Relaxed structures from a DFT study of an adlayer of atomic Br on Mo/Si-terminated tetragonal MoSi2(110)

They can include metastable forms and reference structures, such as a clean host or a free molecule. Learned potentials proposed many of the starting structures, and made any amorphous part.

A slab (13 Br, 28 Mo and 56 Si atoms), relaxed in rev-vdW-DF2 with the first 42 atoms held:
97
Lattice="12.0174 0 0 -6.0044 10.4182 0 0 0 22.5" pbc="T T F"
Si 10.746 0.245 6
Mo 8.155 0.744 6
Si 5.564 1.243 6
Si 3.021 1.733 6
Mo 0.43 2.232 6
Si 9.857 2.732 6
Si 7.314 3.222 6
Mo 4.723 3.721 6
Si 2.132 4.22 6
Si -0.411 4.71 6
Mo -3.002 5.209 6
Si 6.424 5.708 6
Si 3.881 6.198 6
Mo 1.29 6.697 6
Si -1.301 7.197 6
Si -3.844 7.686 6
Mo 5.583 8.186 6
Si 2.992 8.685 6
Si 0.449 9.175 6
Mo -2.142 9.674 6
Si -4.733 10.173 6
Mo 0 0 8.274
Si 9.426 0.499 8.274
Si 6.884 0.989 8.274
Mo 4.293 1.488 8.274
Si 1.702 1.988 8.274
Si -0.841 2.477 8.274
Mo 8.585 2.977 8.274
Si 5.994 3.476 8.274
Si 3.451 3.966 8.274
Mo 0.86 4.465 8.274
Si -1.731 4.964 8.274
Si 7.744 5.454 8.274
Mo 5.153 5.953 8.274
Si 2.562 6.452 8.274
Si 0.019 6.942 8.274
Mo -2.572 7.441 8.274
Si 6.854 7.941 8.274
Si 4.312 8.431 8.274
Mo 1.721 8.93 8.274
Si -0.871 9.429 8.274
Si -3.413 9.919 8.274
Si 10.735 0.245 10.533
Mo 8.158 0.772 10.533
Si 3.044 1.729 10.527
Mo 0.438 2.213 10.537
Si 9.834 2.772 10.538
Mo 9.004 5.214 10.486
Si 6.422 5.721 10.509
Si 3.877 6.202 10.528
Mo 1.306 6.705 10.505
Si -1.317 7.169 10.541
Mo 5.578 8.188 10.479
Si 3.005 8.695 10.527
Si 0.457 9.174 10.524
Si -4.743 10.145 10.533
Si 5.556 1.25 10.649
Si 7.313 3.217 10.578
Mo 4.696 3.695 10.56
Si 2.099 4.227 10.554
Si -0.428 4.721 10.615
Si -3.849 7.682 10.604
Mo -2.141 9.682 10.604
Si 1.748 1.905 12.705
Si -0.927 2.52 12.677
Si 7.777 5.478 12.681
Mo 5.157 5.997 12.682
Si -0.025 6.899 12.673
Si 4.322 8.433 12.741
Mo 1.75 8.943 12.682
Mo 5.986 10.364 12.694
Si 6.01 3.535 12.813
Si 3.398 4.099 12.811
Mo 0.855 4.449 12.775
Si 2.625 6.533 12.838
Si -0.738 9.459 12.803
Si 9.474 0.431 12.875
Si 6.944 1.001 12.931
Mo 8.574 3.021 12.856
Mo -2.572 7.392 12.865
Si -3.546 9.777 12.856
Si 6.8 7.913 12.95
Mo 4.328 1.507 13.143
Si -1.7 4.973 13.516
Br 0.622 2.724 14.793
Br 1.565 5.831 14.918
Br -1.045 8.202 14.946
Br 2.968 0.217 15.044
Br 9.329 1.626 14.992
Br 3.821 3.318 15.05
Br 7.327 4.054 15.007
Br -4.088 7.425 15.084
Br 6.049 1.042 15.195
Br 4.863 6.392 15.271
Br 2.265 8.92 15.255
Br 5.765 9.993 15.31
Br -1.581 4.959 15.873

A slab (28 Mo and 56 Si atoms), relaxed in rev-vdW-DF2 with the first 42 atoms held:
84
Lattice="12.0174 0 0 -6.0044 10.4182 0 0 0 22.5" pbc="T T F"
Si 10.746 0.245 6
Mo 8.155 0.744 6
Si 5.564 1.243 6
Si 3.021 1.733 6
Mo 0.43 2.232 6
Si 9.857 2.732 6
Si 7.314 3.222 6
Mo 4.723 3.721 6
Si 2.132 4.22 6
Si -0.411 4.71 6
Mo -3.002 5.209 6
Si 6.424 5.708 6
Si 3.881 6.198 6
Mo 1.29 6.697 6
Si -1.301 7.197 6
Si -3.844 7.686 6
Mo 5.583 8.186 6
Si 2.992 8.685 6
Si 0.449 9.175 6
Mo -2.142 9.674 6
Si -4.733 10.173 6
Mo 0 0 8.274
Si 9.426 0.499 8.274
Si 6.884 0.989 8.274
Mo 4.293 1.488 8.274
Si 1.702 1.988 8.274
Si -0.841 2.477 8.274
Mo 8.585 2.977 8.274
Si 5.994 3.476 8.274
Si 3.451 3.966 8.274
Mo 0.86 4.465 8.274
Si -1.731 4.964 8.274
Si 7.744 5.454 8.274
Mo 5.153 5.953 8.274
Si 2.562 6.452 8.274
Si 0.019 6.942 8.274
Mo -2.572 7.441 8.274
Si 6.854 7.941 8.274
Si 4.312 8.431 8.274
Mo 1.721 8.93 8.274
Si -0.871 9.429 8.274
Si -3.413 9.919 8.274
Mo 8.155 0.744 10.518
Mo 0.43 2.232 10.518
Mo 4.722 3.721 10.518
Mo -3.003 5.209 10.518
Mo 1.29 6.697 10.518
Mo 5.583 8.185 10.518
Mo -2.142 9.674 10.518
Si 10.745 0.245 10.569
Si 5.564 1.243 10.569
Si 3.021 1.733 10.569
Si 9.856 2.732 10.569
Si 7.313 3.222 10.569
Si 2.131 4.22 10.569
Si -0.412 4.71 10.569
Si 6.424 5.708 10.569
Si 3.881 6.198 10.569
Si -1.301 7.197 10.569
Si -3.844 7.686 10.569
Si 2.991 8.685 10.569
Si 0.449 9.175 10.569
Si -4.733 10.173 10.569
Mo 12.017 -0.001 12.721
Mo 4.292 1.488 12.721
Mo 8.584 2.976 12.721
Mo 0.859 4.465 12.722
Mo 5.152 5.953 12.721
Mo -2.573 7.44 12.722
Mo 1.72 8.931 12.722
Si 9.401 0.5 12.826
Si 6.908 0.988 12.826
Si 1.676 1.988 12.827
Si -0.817 2.476 12.827
Si 5.969 3.477 12.827
Si 3.476 3.964 12.827
Si -1.756 4.965 12.825
Si 7.768 5.452 12.826
Si 2.536 6.454 12.827
Si 0.043 6.941 12.827
Si 6.829 7.942 12.827
Si 4.336 8.429 12.827
Si -0.896 9.43 12.827
Si -3.389 9.917 12.827
